Relaxed surfaces of CuBAlPN4 (I-4)

Miller indices refer to the conventional cell with roughly a = 4.2 Å, c = 7.7 Å. A slab's termination, or an adsorbate's site, needn't be the most stable one. Unless it was free, the lattice is the bulk crystal's, which may come from another functional.

A (103) slab (5 Al, 5 B, 5 Cu, 20 N and 5 P atoms), relaxed in r2SCAN with the first 15 atoms held:
40
Lattice="4.2481 0 0 -2.124 7.42 0 0 0 24.8867" pbc="T T F"
N 3.265 3.105 10.631
Al 0 4.746 10.743
N -1.351 6.07 11.044
Cu 2.124 0.124 11.287
N 0.983 1.778 11.423
P 2.124 2.922 11.831
N 1.351 4.382 12.051
B 2.124 5.719 12.376
N 1.141 6.877 12.807
Al 0 1.097 12.92
N 2.897 2.421 13.221
Cu 0 3.895 13.464
N -1.141 5.55 13.599
P 0 6.693 14.008
N 1.351 0.733 14.228
N 3.072 1.66 7.069
N -0.587 4.342 7.565
P -0.372 2.771 7.767
B -0.159 5.487 8.311
Al 2.076 0.941 8.415
N -0.985 6.719 8.457
N 0.799 2.328 8.884
Cu 2.201 3.821 8.954
N 1.015 5.408 9.242
P 2.128 6.61 9.644
N 3.455 0.615 9.85
B 0.007 1.936 10.211
B 2.122 2.053 14.558
N 1.121 3.221 14.976
Al 2.102 4.834 15.057
N 0.778 6.151 15.368
N 3.13 1.87 15.809
Cu 0.025 0.115 15.962
P 0.009 3.044 16.241
N -0.826 4.531 16.445
B -0.229 5.938 16.506
Al 1.908 1.254 17.17
N -0.683 6.962 17.325
N 0.723 2.609 17.626
Cu 2.091 3.934 17.722

A (100) slab (5 Al, 5 B, 5 Cu, 20 N and 5 P atoms), relaxed in r2SCAN:
40
Lattice="4.2481 0 0 0 7.6031 0 0 0 24.9186" pbc="T T F"
Cu 4.204 6.336 6.734
N 1.623 7.104 7.157
N 3.118 4.858 7.5
P 2.053 5.873 8.163
Al 2.286 0.827 8.296
B 3.924 4.11 8.465
N 3.525 2.752 9.003
N 0.881 4.913 9.025
N 2.87 6.866 9.373
N 1.077 0.968 9.666
Cu 2.188 3.866 10.194
P 0.015 1.981 10.318
Al 4.207 5.927 10.348
B 2.078 0.102 10.461
N 3.092 1.11 11.158
N 0.769 2.977 11.438
N 1.34 6.712 11.377
N 3.256 4.848 11.651
Cu 0 0.12 12.459
Al 2.124 2.086 12.459
B 0 3.91 12.459
P 2.124 5.755 12.459
N 0.992 4.848 13.267
N 3.479 2.977 13.481
N 2.908 6.712 13.542
N 1.156 1.11 13.761
B 2.17 0.102 14.458
P 4.233 1.981 14.601
Al 0.041 5.927 14.57
Cu 2.06 3.866 14.725
N 3.171 0.968 15.253
N 1.378 6.866 15.546
N 0.723 2.752 15.915
N 3.367 4.913 15.894
B 0.324 4.11 16.454
Al 1.962 0.827 16.623
P 2.195 5.873 16.756
N 1.13 4.858 17.418
N 2.625 7.104 17.761
Cu 0.045 6.336 18.185

A (103) slab (10 Al, 10 B, 10 Cu, 40 N and 10 P atoms), relaxed in r2SCAN with the first 30 atoms held:
80
Lattice="7.718 0 0 2.3382 8.1681 0 0 0 25.0223" pbc="T T F"
N 3.256 0.09 10.766
N 4.425 4.174 10.766
Al 5.731 2.778 10.879
Al 6.901 6.862 10.879
N 7.376 3.713 11.18
N 8.545 7.797 11.18
Cu 0.703 2.008 11.423
Cu 1.872 6.092 11.423
N 2.608 2.65 11.559
N 3.777 6.734 11.559
P 3.393 1.238 11.967
P 4.562 5.322 11.967
N 5.01 1.579 12.187
N 6.179 5.663 12.187
B 6.083 0.468 12.511
B 7.252 4.552 12.511
N 7.467 1.094 12.943
N 8.636 5.178 12.943
Al 2.224 3.782 13.055
Al 3.393 7.866 13.055
N 2.7 0.633 13.356
N 3.869 4.717 13.356
Cu 4.914 3.012 13.599
Cu 6.083 7.096 13.599
N 6.818 3.654 13.735
N 7.988 7.738 13.735
P 7.604 2.242 14.144
P 8.773 6.326 14.144
N 1.502 2.583 14.363
N 2.671 6.667 14.363
N 1.875 0.66 7.193
N 3.063 4.727 7.21
Cu 2.453 8.131 7.16
P 4.998 7.464 7.635
N 5.522 3.454 7.696
N 6.615 7.638 7.82
P 3.95 3.673 7.905
B 6.515 2.732 8.442
B 7.602 6.845 8.454
N 9.057 7.282 8.532
Al 1.543 1.827 8.593
N 7.922 3.186 8.589
Al 2.668 5.842 8.617
N 3.209 2.672 9.029
N 4.313 6.731 9.038
Cu 5.401 5.013 9.081
Cu 4.254 0.958 9.151
N 6.115 1.63 9.374
N 7.262 5.713 9.376
P 6.945 0.243 9.812
P 8.102 4.302 9.786
N 0.823 0.588 9.988
N 1.973 4.667 9.999
B 4.216 7.617 10.34
B 3.038 3.54 10.366
B 2.573 1.481 14.709
B 3.74 5.564 14.725
N 3.96 2.123 15.095
N 5.131 6.205 15.106
Al 5.23 0.73 15.22
Al 6.391 4.812 15.245
N 6.874 1.623 15.488
N 8.036 5.717 15.489
N 2.12 0.573 15.907
N 3.291 4.645 15.961
Cu 1.3 4.017 16.083
Cu 2.452 8.096 16.092
P 4.147 3.251 16.394
P 5.238 7.311 16.409
N 5.748 3.623 16.528
B 6.918 2.685 16.626
B 8.105 6.737 16.639
N 6.923 7.696 16.586
Al 1.871 1.868 17.306
N 8.075 2.811 17.392
Al 3.069 5.96 17.363
N 9.244 6.875 17.417
N 3.49 2.649 17.744
N 4.599 6.809 17.74
Cu 4.382 0.97 17.872

A (110) slab (4 Al, 4 B, 4 Cu, 16 N and 4 P atoms), relaxed in r2SCAN with the first 14 atoms held:
32
Lattice="4.8451 0 0 -1.1204 4.7138 0 0 0 25.0623" pbc="T T F"
Cu 0 0 10.222
B 1.862 2.357 10.222
N 1.876 3.929 10.371
N 2.527 1.643 11.464
P 2.423 0 11.724
Al -0.56 2.357 11.724
N -0.272 4.233 11.985
N 2.199 4.337 13.078
B 0 0 13.226
Cu 1.862 2.357 13.226
N 0.013 1.572 13.375
N -0.456 4 14.468
Al 2.423 0 14.728
P -0.56 2.357 14.728
N 2.276 4.216 7.2
Cu 1.726 2.449 7.259
N 0.081 1.446 7.475
B 4.642 0.002 7.584
N -0.379 3.921 8.429
P -0.534 2.293 8.704
Al 1.298 4.713 8.673
N 2.698 1.873 8.959
N 0.333 1.97 10.111
N 2.717 1.865 14.999
N 0.336 1.965 16.079
B 1.859 2.379 16.25
N 1.92 3.931 16.328
Cu 0.028 0.001 16.412
N 2.492 1.675 17.531
Al 4.15 2.498 17.594
P 2.453 0.005 17.778
N -0.141 4.133 18.127

A (112) slab (5 Al, 5 B, 5 Cu, 20 N and 5 P atoms), relaxed in r2SCAN with the first 16 atoms held:
40
Lattice="4.8451 0 0 0 6.0077 0 0 0 25.9955" pbc="T T F"
N 2.969 5.859 11.784
N 0.456 1.762 11.855
N 0.272 4.245 12.088
N 2.646 3.152 12.192
Cu 1.12 0 12.569
Al 3.543 1.502 12.569
B 1.12 3.004 12.569
P 3.543 4.506 12.569
N 1.107 2.855 14.141
N 3.439 4.766 14.212
N 3.255 1.242 14.445
N 0.784 0.148 14.549
B 4.103 0 14.926
P 1.681 1.502 14.926
Cu 4.103 3.004 14.926
Al 1.681 4.506 14.926
N 2.059 5.889 7.077
N 4.043 4.138 7.421
N 1.568 3.191 7.472
Cu 0.155 5.879 7.695
P 2.518 4.519 7.818
Al 2.138 1.485 7.871
B 0.189 3.338 8.016
N 0.011 2.872 9.447
N 2.327 4.75 9.52
N 4.491 0.175 9.751
N 2.121 1.25 9.753
P 0.557 1.507 10.217
Cu 3.005 3.001 10.21
Al 0.587 4.549 10.236
B 2.97 5.995 10.187
N 4.057 5.85 16.42
N 1.68 1.768 16.583
N 1.52 4.235 16.756
B 2.405 3.064 16.947
N 3.874 3.13 17.264
P 0.001 4.73 17.394
Al 4.803 1.286 17.461
Cu 2.399 5.981 17.608
N 0.433 5.765 18.565
